Relaxed structures: amorphous Ti62Mg38 oxide

A learned potential made each cell by melting and quenching, and DFT then relaxed it at 0 K.

A cell of the glass, with its volume free (Mg15O63Ti24), relaxed in r2SCAN+rVV10:
102
Lattice="10.4286 0 0 0 10.4286 0 0 0 10.4286" pbc="T T T"
Mg 2.601 9.51 0.031
O 7.904 5.882 0.354
O 6.58 8.666 0.39
Mg 9.925 6.276 0.501
O 2.368 5.135 0.631
Ti 8.697 1.763 0.763
Ti 10.352 9.084 0.785
Ti 3.519 1.768 0.884
O 1.148 7.6 0.861
Mg 0.878 3.796 0.995
O 9.023 10.387 1.025
O 5.246 6.091 1.117
Mg 4.87 7.986 1.437
O 2.161 2.523 1.71
O 9.943 2.554 1.741
O 3.734 10.184 1.704
Mg 5.702 0.223 1.905
O 7.719 3.899 2.046
Ti 1.896 6.245 1.964
O 9.272 7.983 1.956
O 1.08 10.036 1.987
O 0.161 5.353 2.143
Ti 6.653 5.437 2.065
O 7.315 1.316 2.152
O 3.136 7.866 2.516
O 4.802 1.925 2.619
Mg 8.298 9.809 2.892
Mg 0.759 1.526 2.959
O 6.215 9.105 3.013
Ti 2.539 9.658 3.02
Ti 6.616 2.786 3.204
O 7.358 6.63 3.208
Mg 9.485 4.083 3.33
O 5.628 4.393 3.289
O 2.816 5.546 3.46
Ti 9.507 7.188 3.645
O 2.458 0.929 3.843
O 0.913 7.407 3.8
O 9.533 0.563 3.941
Ti 3.963 1.903 4.363
Ti 2.688 7.157 4.432
Ti 6.411 7.884 4.389
O 0.281 2.869 4.463
O 8.064 3.119 4.455
O 4.824 7.074 4.504
O 8.615 8.484 4.488
Mg 4.344 5 4.668
O 9.348 5.59 4.709
O 5.829 2.151 4.886
O 2.724 9.005 4.861
Ti 9.286 1.829 5.132
O 4.385 0.408 5.409
O 3.287 3.274 5.399
O 6.557 9.393 5.788
O 2.651 6.234 6.026
O 7.267 6.777 5.997
Mg 1.322 2.883 6.173
Mg 6.778 3.286 6.193
O 7.733 1.388 6.35
O 5.401 4.796 6.367
Ti 5.985 0.519 6.475
Ti 9.176 5.662 6.535
Mg 8.221 8.514 6.534
Ti 3.076 9.994 6.522
O 2.07 0.903 6.845
O 9.885 7.36 6.827
O 10.111 1.792 6.876
O 0.312 4.747 6.967
O 8.122 4.129 7.342
Ti 6.13 6.189 7.326
Mg 3.891 3.662 7.362
O 4.691 7.286 7.4
O 2.1 8.639 7.482
O 5.395 2.364 7.599
O 9.399 9.692 7.628
Ti 2.961 6.889 7.672
O 4.604 10.086 7.716
Ti 8.799 0.929 7.945
O 1.956 3.135 8.158
Ti 0.341 8.322 8.214
O 8.156 6.262 8.321
O 6.774 8.22 8.365
O 6.935 0.477 8.463
O 3.237 5.236 8.498
Ti 1.171 4.745 8.588
Mg 1.211 1.291 8.681
O 1.203 6.706 8.689
O 6.032 5.033 8.976
Ti 7.798 4.628 9.164
Ti 5.522 9.385 9.233
Ti 5.856 2.043 9.345
O 9.658 1.549 9.482
O 0.818 9.637 9.58
O 10.246 4.551 9.826
O 9.446 7.954 9.771
O 7.447 2.817 9.937
Ti 7.666 7.555 9.853
O 4.128 8.446 9.938
O 2.675 0.98 9.959
Mg 4.225 5.014 10.246
O 4.545 3.044 10.305
O 5.363 0.596 10.39

A cell of the glass, with its volume free (Mg14O62Ti24), relaxed in r2SCAN+rVV10:
100
Lattice="10.467 0 0 0 10.467 0 0 0 10.467" pbc="T T T"
Ti 5.602 3.487 0.022
Mg 2.387 2.555 0.126
O 2.094 0.479 0.232
O 4.374 2.066 0.234
Ti 0.007 0.517 0.407
O 1.982 4.63 0.358
O 0.401 2.357 0.576
Ti 0.09 4.17 0.713
O 7.068 2.544 0.889
Ti 7.666 9.148 0.894
O 7.627 5.698 1.037
O 0.057 6.053 1.129
O 4.038 6.656 1.149
O 6.086 10.366 1.184
O 6.265 7.851 1.303
O 5.186 4.512 1.39
Ti 2.297 6.327 1.421
O 8.69 0.322 1.546
O 9.004 7.986 1.582
O 3.582 9.782 2.243
O 0.547 0.102 2.255
Ti 6.748 1.374 2.26
O 2.548 2.406 2.275
O 9.495 4.117 2.287
Ti 9.016 6.297 2.33
Ti 2.322 0.598 2.357
Ti 5.861 6.1 2.416
Ti 5.14 8.926 2.438
Mg 4.212 3.452 2.744
O 1.65 7.679 2.747
O 2.247 5.299 3.015
O 5.275 1.847 3.088
Ti 9.486 0.669 3.322
O 7.49 6.386 3.517
O 4.975 7.364 3.473
O 7.9 1.589 3.736
O 5.529 4.872 3.84
O 5.95 9.743 3.81
O 0.083 2.145 3.919
O 10.107 5.953 3.885
Ti 9.898 3.975 4.099
Ti 1.46 6.596 4.106
O 2.538 0.745 4.228
O 9.366 9.675 4.325
O 3.471 3.574 4.509
Mg 4.538 0.512 4.559
Ti 2.007 2.539 4.562
O 8.338 4.044 4.937
Ti 4.167 5.24 5.174
O 0.918 4.055 5.288
O 2.952 6.57 5.312
Mg 5.513 8.414 5.317
Ti 7.239 5.631 5.383
Mg 7.114 2.556 5.503
O 0.667 7.577 5.843
O 3.891 9.398 5.827
Ti 10.227 9.149 5.861
O 5.399 1.6 6.021
O 5.584 6.486 5.998
O 2.344 2.136 6.34
O 0.548 0.216 6.427
O 8.312 6.62 6.382
O 6.532 4.302 6.583
Mg 2.593 0.121 6.728
O 3.947 4.5 6.799
O 7.849 1.233 6.865
Mg 3.179 7.796 6.9
O 6.39 9.213 6.984
Mg 10.142 6.421 7.196
Ti 6.085 0.463 7.313
Ti 1.125 3.479 7.272
O 9.146 9.275 7.268
O 10.042 2.599 7.388
Ti 9.494 0.814 7.544
Mg 3.908 2.639 7.509
O 1.058 5.233 7.783
Ti 5.467 5.267 7.873
Mg 7.725 8.019 7.942
O 2.182 9.11 8.023
O 4.213 0.745 8.189
O 4.008 6.617 8.339
O 2.226 3.023 8.662
O 6.533 6.55 8.889
Mg 2.681 5.18 8.957
O 9.212 6.75 8.968
O 6.478 1.031 9.129
O 4.509 4.165 9.113
O 6.923 4.062 9.174
O 9.349 0.984 9.352
Mg 8.116 2.475 9.616
Ti 8.008 5.557 9.732
O 7.707 8.978 9.7
Ti 2.225 9.163 9.771
Ti 4.909 0.471 9.927
O 9.323 4.145 9.859
Mg 4.96 7.399 9.954
O 4.191 9.218 10.021
O 0.283 9.411 10.03
O 1.88 7.431 10.286
Mg 10.287 7.593 10.417

A cell of the glass, with its volume free (Mg15O63Ti24), relaxed in r2SCAN+rVV10:
102
Lattice="10.3333 0 0 0 10.3333 0 0 0 10.3333" pbc="T T T"
O 1.55 1.801 0.104
Mg 4.218 6.19 0.279
O 9.572 0.253 0.396
O 3.993 2.095 0.373
Ti 7.548 3.166 0.422
O 3.313 9.999 0.374
Ti 0.213 8.934 0.471
O 3.372 4.502 1.024
O 1.048 4.377 1.069
Ti 7.459 7.136 1.102
O 6.524 9.219 1.109
O 0.536 7.215 1.152
Ti 4.566 9.014 1.337
O 8.975 2.524 1.526
Mg 4.877 3.419 1.53
Ti 2.818 1.099 1.607
O 8.385 5.705 1.641
O 5.765 6.41 1.666
O 3.453 7.575 1.929
O 1.109 9.882 1.873
Ti 10.137 1.155 1.973
O 6.667 3.422 2.093
O 8.425 8.106 2.514
O 1.328 2.077 2.597
O 3.803 10.242 2.643
Ti 2.147 3.981 2.651
O 3.61 2.566 2.813
Mg 9.808 6.514 2.908
Ti 7.062 9.431 2.996
Mg 7.704 2.028 3.082
Mg 7.279 4.928 3.136
O 9.007 0.38 3.169
O 6.343 0.713 3.215
Mg 2.144 8.687 3.174
Ti 4.594 6.83 3.321
O 5.535 8.415 3.294
O 3.213 5.178 3.638
O 0.574 4.694 3.662
O 0.639 7.681 3.994
Mg 4.577 1.123 4.055
O 5.795 5.72 4.245
Mg 9.611 9.075 4.293
O 7.93 3.399 4.437
O 8.535 5.872 4.566
O 3.404 7.648 4.649
O 2.414 10.189 4.655
O 7.695 9.013 4.87
O 0.02 2.198 4.986
O 5.336 2.64 5.038
Ti 9.755 3.94 4.977
Mg 1.661 6.231 5.053
Mg 4.373 4.372 5.169
O 5.011 9.998 5.604
Ti 1.558 1.145 5.703
O 2.686 2.582 5.691
Ti 7.118 6.18 5.72
Ti 3.439 9.062 5.868
O 10.303 10.171 5.885
Ti 6.796 2.839 5.995
O 7.441 1.003 6.13
O 0.463 4.689 6.33
Ti 6.694 9.515 6.266
O 6.18 4.708 6.403
O 2.988 5.101 6.427
O 6.186 7.607 6.398
Ti 9.251 1.409 6.702
O 1.661 7.591 6.669
O 8.734 3.2 6.761
Ti 2.075 3.648 7.136
O 2.285 10.164 7.072
O 9.303 8.222 7.159
Ti 0.648 8.925 7.223
O 0.825 1.941 7.397
O 8.001 5.855 7.414
O 3.984 8.291 7.543
Mg 3.091 6.52 7.735
O 6.204 2.893 7.835
Mg 9.608 4.56 7.979
O 6.967 9.058 8.201
O 9.014 0.656 8.271
O 4.787 0.524 8.435
O 3.406 3.15 8.442
O 4.969 5.928 8.423
Ti 6.522 4.722 8.453
Ti 5.599 7.718 8.451
Ti 8.597 7.327 8.558
Mg 3.259 9.675 8.819
O 1.145 4.143 8.855
O 10.013 6.279 9.004
Ti 5.138 2.028 9.131
O 1.005 9.283 9.137
Mg 0.361 1.035 9.157
O 8.202 4.097 9.323
O 7.012 6.71 9.543
O 2.488 6.417 9.587
Mg 7.748 10.175 9.788
O 4.703 8.102 9.962
O 6.815 1.593 10.144
Ti 2.426 3.363 10.051
O 5.814 4.031 10.066
O 8.789 8.311 10.185
Ti 0.961 5.859 10.276

A cell of the glass, with its volume free (Mg15O63Ti24), relaxed in r2SCAN+rVV10:
102
Lattice="10.3196 0 0 0 10.3196 0 0 0 10.3196" pbc="T T T"
Ti 5.156 1.457 0.102
Mg 9.713 2.799 0.103
O 8.019 4.072 0.109
Ti 3.352 9.293 0.167
Ti 4.059 4.623 0.366
O 4.955 8.51 0.614
Ti 0.541 10.176 0.564
O 6.528 0.583 0.808
O 9.616 6.392 0.762
O 5.227 3.082 1.188
O 3.83 0.721 1.345
O 1.063 1.539 1.258
Mg 6.655 4.684 1.542
O 1.894 9.212 1.539
O 8.738 1.981 1.665
O 4.643 5.769 1.655
Mg 8.485 7.874 1.659
O 0.076 3.865 1.808
O 1.728 6.299 1.835
O 9.522 9.715 1.814
O 2.969 3.737 1.888
Ti 7.934 0.355 2.163
Ti 0.066 5.762 2.222
Mg 5.643 7.555 2.15
Ti 1.45 2.723 2.479
O 7.187 6.348 2.631
O 7.069 9.05 2.588
Ti 4.429 2.704 2.935
Mg 3.156 5.522 3.017
Ti 3.703 0.056 3.114
O 7.117 3.514 3.08
Ti 8.868 3.077 3.209
O 9.673 7.328 3.201
O 4.332 8.627 3.189
Mg 0.844 8.74 3.345
O 5.183 1.046 3.608
O 2.814 1.916 3.62
O 9.368 4.912 3.736
O 8.057 0.861 3.933
O 0.24 2.237 3.951
O 4.671 3.911 4.209
Ti 8.19 6.404 4.151
O 1.835 4.598 4.286
O 2.516 9.747 4.41
Mg 6.685 9.69 4.466
O 4.098 6.33 4.61
O 1.738 7.373 4.572
O 10.175 9.681 4.826
Mg 6.56 3.537 4.937
Ti 3.632 8.088 4.904
O 7.696 8.008 5.155
O 8.486 2.91 5.324
Ti 9.562 1.049 5.365
Mg 1.597 2.888 5.423
Ti 1.157 5.877 5.414
O 7.406 5.303 5.48
O 5.222 8.99 5.561
O 9.73 6.553 5.814
Ti 4.142 4.895 5.998
Ti 9.367 8.347 6.096
Mg 1.741 9.968 6.222
O 0.763 1.428 6.522
O 0.346 4.279 6.54
O 5.511 3.57 6.611
Ti 8.789 4.346 6.584
O 8.583 0.245 6.659
O 5.64 0.912 6.801
O 3.023 3.419 6.779
O 2.409 5.862 6.788
O 3.162 8.544 6.758
Mg 6.773 6.955 6.918
O 4.986 6.011 7.046
O 3.169 0.821 7.199
Ti 4.644 9.679 7.219
O 0.359 9.051 7.268
Ti 4.493 2.295 7.524
O 8.45 8.04 7.695
Mg 7.333 1.325 7.754
O 8.311 3.067 7.832
O 7.846 5.5 7.978
Mg 3.623 6.972 8.099
O 5.608 8.264 8.113
Ti 1.47 4.74 8.221
Ti 1.851 1.592 8.516
Ti 9.379 9.652 8.506
O 0.365 5.968 8.753
O 6.017 2.368 8.921
Ti 7.055 4.095 8.966
O 7.622 10.151 9.003
O 0.924 3.167 9.053
O 3.49 2.415 9.201
Mg 8.86 6.727 9.228
O 4.691 10.292 9.231
O 10.045 0.9 9.389
O 2.878 5.279 9.406
O 2.059 0.141 9.548
O 2.755 7.933 9.541
O 5.57 4.93 9.716
Ti 6.338 8.976 9.711
O 10.181 8.653 9.858
Mg 1.202 7.023 10.292
O 7.411 7.687 10.316

A cell of the glass, with its volume free (Mg15O63Ti24), relaxed in r2SCAN+rVV10:
102
Lattice="10.3678 0 0 0 10.3678 0 0 0 10.3678" pbc="T T T"
O 0.145 5.042 0.088
O 5.177 2.229 0.254
O 5.366 5.026 0.305
O 4.492 9.889 0.319
Mg 0.573 9.108 0.371
O 0.281 2.544 0.462
O 7.303 7.497 0.469
O 7.701 10.207 0.73
Ti 3.633 1.244 0.761
Ti 1.585 4.206 0.88
O 4.741 7.324 1.014
O 7.336 2.868 1.083
Ti 9.113 3.708 1.137
Ti 3.308 8.644 1.156
O 2.171 10.35 1.281
O 2.463 2.519 1.504
O 8.445 5.318 1.468
Ti 4.331 5.456 1.838
Ti 0.797 1.378 1.902
O 2.534 5.545 1.871
O 10.186 10.02 1.981
O 9.248 2.009 2.343
Ti 5.926 2.587 2.284
Mg 6.622 7.617 2.269
Ti 8.371 0.336 2.352
O 4.501 1.164 2.543
O 4.556 3.763 2.565
O 0.171 4.209 2.593
O 0.205 7.454 2.927
O 3.031 8.006 2.866
Mg 9.32 5.91 3.163
O 8.129 8.934 3.152
O 6.879 1.156 3.273
O 5.08 6.24 3.344
O 5.587 8.921 3.335
O 1.313 1.789 3.585
O 6.924 3.728 3.631
Mg 1.822 6.422 3.608
Mg 3.262 2.63 3.758
O 7.555 6.615 3.794
Ti 10.061 8.947 3.787
Ti 4.336 7.845 4.243
Ti 5.333 0.318 4.287
O 9.35 0.433 4.284
O 2.47 4.471 4.315
Mg 8.15 2.303 4.416
Ti 0.719 3.863 4.402
Ti 6.407 5.198 4.687
O 1.169 9.579 4.719
O 0.138 5.554 4.809
Ti 7.473 8.241 4.842
O 4.675 1.811 4.994
O 3.946 9.589 5.102
O 9.821 2.788 5.245
O 2.838 7.293 5.327
Ti 0.434 1.132 5.386
O 9.203 8.114 5.386
O 6.753 9.953 5.501
O 5.022 4.636 5.638
O 5.869 7.366 5.552
O 1.804 2.52 5.76
O 7.631 5.012 6.071
Ti 2.376 9.09 6.079
O 7.292 2.125 6.198
Mg 3.135 4.865 6.161
Mg 0.194 6.513 6.518
Mg 5.406 2.822 6.559
O 1.76 0.341 6.827
O 9.527 0.586 6.865
Ti 7.491 0.587 7.026
Mg 5.295 7.658 7.332
O 0.967 8.235 7.293
O 1.864 5.721 7.362
O 3.657 3.292 7.459
Ti 2.302 2.067 7.559
O 3.63 8.82 7.662
O 5.605 0.726 7.78
Ti 7.931 4.78 7.835
O 8.133 9.166 7.864
Ti 10.039 9.444 7.939
O 9.568 5.557 7.955
O 0.84 2.785 8.19
O 6.203 3.625 8.305
O 4.459 6.345 8.54
Mg 2.55 7.198 8.456
Mg 0.875 4.669 8.612
O 7.196 6.149 8.745
Ti 4.491 10.083 8.751
O 7.853 1.197 8.885
Mg 4.366 4.302 9.01
O 5.903 8.589 8.992
O 3.208 1.054 9.134
Mg 9.783 1.867 9.094
O 0.218 0.067 9.301
O 8.52 3.581 9.439
Ti 6.852 2.527 9.621
O 9.489 8.192 9.691
O 2.601 4.373 9.831
Ti 7.714 8.954 9.75
Ti 5.735 6.683 9.875
Mg 8.958 6.293 10.077
O 2.194 7.992 10.292

A cell of the glass, with its volume free (Mg14O62Ti24), relaxed in r2SCAN+rVV10:
100
Lattice="10.4246 0 0 0 10.4246 0 0 0 10.4246" pbc="T T T"
Ti 0.499 3.144 0.35
O 1.985 4.291 0.347
O 2.801 9.971 0.254
O 7.97 5.477 0.399
Ti 6.939 9.344 0.354
O 7.933 0.572 0.63
O 5.987 7.752 0.584
Mg 5.963 5.743 0.7
Ti 2.033 8.286 0.657
Ti 9.593 10.2 0.793
Mg 9.445 6.856 0.952
O 8.554 8.63 0.999
O 4.322 2.061 1.128
O 5.453 10.239 1.145
O 3.306 7.136 1.287
O 7.286 3.03 1.434
O 4.417 4.695 1.374
O 9.858 3.827 1.53
O 1.597 2.085 1.607
Ti 3.108 3.505 1.638
O 0.765 7.528 1.762
Mg 4.714 8.448 2.007
Mg 6.109 1.618 2.234
Ti 8.107 4.378 2.229
O 0.012 10.228 2.396
O 6.624 5.604 2.589
O 8.99 6.265 2.736
Mg 2.185 6.378 2.935
O 3.019 9.138 2.89
Ti 1.217 1.076 3.11
O 2.472 4.308 3.136
Mg 5.016 4.799 3.344
Mg 10.398 8.491 3.445
O 7.465 0.834 3.663
O 5.264 2.895 3.658
O 5.946 8.18 3.692
Ti 7.66 6.882 3.767
O 2.858 1.418 3.955
O 3.917 6.327 3.96
O 8.397 8.653 4.017
O 0.245 2.115 4.12
O 8.15 3.855 4.086
O 5.016 0.147 4.272
O 0.968 7.042 4.365
Ti 6.9 9.748 4.397
Ti 3.237 9.873 4.452
Mg 8.768 1.952 4.71
Mg 1.805 3.342 4.689
O 1.25 9.969 4.703
Ti 4.548 1.979 4.989
O 6.419 5.989 5.083
Ti 4.912 7.093 5.134
O 8.787 6.335 5.247
O 0.711 4.543 5.711
Ti 0.193 6.26 5.737
O 3.847 8.605 5.711
O 3.419 3.196 5.84
Ti 8 4.635 5.792
O 9.251 0.298 6.091
Ti 0.649 0.295 6.309
O 5.855 1.565 6.315
O 6.616 9.503 6.304
O 8.933 3.021 6.375
O 3.426 0.635 6.478
O 6.477 4.021 6.659
O 4.347 6.331 6.846
O 1.036 2.013 6.923
O 1.071 7.126 7.109
Ti 4.856 10.238 7.177
O 9.298 5.23 7.292
Ti 10.401 3.672 7.371
Mg 2.926 7.798 7.453
Ti 8.032 9.994 7.485
Ti 2.867 2.782 7.67
O 1.224 9.722 7.676
Ti 5.362 5.152 7.813
O 9.2 8.664 7.763
Ti 6.343 2.414 7.911
O 1.801 4.107 8.075
O 4.592 3.452 8.214
O 6.983 6.219 8.201
O 7.838 1.242 8.283
O 4.365 8.898 8.27
Ti 0.219 7.911 8.589
O 5.244 0.954 8.751
Ti 8.341 5.266 9.04
Mg 5.744 7.663 8.975
O 6.99 9.23 8.977
O 7.151 3.667 9.058
O 2.758 1.682 9.219
O 9.779 3.645 9.229
Mg 1.379 0.328 9.375
O 4.833 5.901 9.413
O 2.092 7.412 9.421
O 9.79 6.58 9.457
Mg 8.274 2.274 10.067
O 0.336 9.186 10.098
Mg 3.092 5.795 10.21
Ti 4.125 0.796 10.32
O 10.275 1.345 10.255
